Relaxed structures: P63/mmc Zr(0001) on F-43m AlAs(110)

10 cells of Zr(0001) on 4 of AlAs(110), with [1-100] along [001]; the film is strained by +1.1% and −0.9% in the plane and +0.0% along its normal. The learned potential PET-MAD placed the film on the substrate, for up to three pairs of terminations. DFT then relaxed up to 6 Å on each side of the interface, with the rest of the substrate held and the rest of the film rigid, and the same atoms of each slab alone.

The strained slab of P63/mmc Zr(0001) alone (Zr50), relaxed in r2SCAN+rVV10:
50
Lattice="0 5.6672 0 -16.0292 0 0 0 0 24" pbc="T T F"
Zr -13.62 2.453 6.969
Zr -10.409 2.452 6.97
Zr -7.208 2.455 6.971
Zr -4.001 2.452 6.97
Zr -0.792 2.455 6.971
Zr -15.219 5.285 6.97
Zr -12.015 5.288 6.976
Zr -8.812 5.286 6.97
Zr -5.6 5.287 6.973
Zr -2.4 5.287 6.973
Zr -13.627 0.611 9.38
Zr -10.418 0.61 9.381
Zr -7.214 0.61 9.382
Zr -4.008 0.61 9.38
Zr -0.802 0.609 9.382
Zr -15.228 3.446 9.378
Zr -12.023 3.441 9.38
Zr -8.817 3.446 9.378
Zr -5.611 3.443 9.38
Zr -2.405 3.443 9.38
Zr -13.623 2.436 12
Zr -10.417 2.436 12
Zr -7.211 2.436 12
Zr -4.005 2.436 12
Zr -0.799 2.436 12
Zr -15.226 5.269 12
Zr -12.02 5.269 12
Zr -8.814 5.269 12
Zr -5.608 5.269 12
Zr -2.402 5.269 12
Zr -13.621 0.584 14.607
Zr -10.415 0.584 14.607
Zr -7.209 0.584 14.607
Zr -4.003 0.584 14.607
Zr -0.797 0.584 14.607
Zr -15.224 3.418 14.607
Zr -12.018 3.418 14.607
Zr -8.812 3.418 14.607
Zr -5.606 3.418 14.607
Zr -2.4 3.418 14.607
Zr -13.635 2.44 17.032
Zr -10.429 2.44 17.032
Zr -7.223 2.44 17.032
Zr -4.017 2.44 17.032
Zr -0.811 2.44 17.032
Zr -15.238 5.273 17.032
Zr -12.032 5.273 17.032
Zr -8.826 5.273 17.032
Zr -5.62 5.273 17.032
Zr -2.414 5.273 17.032
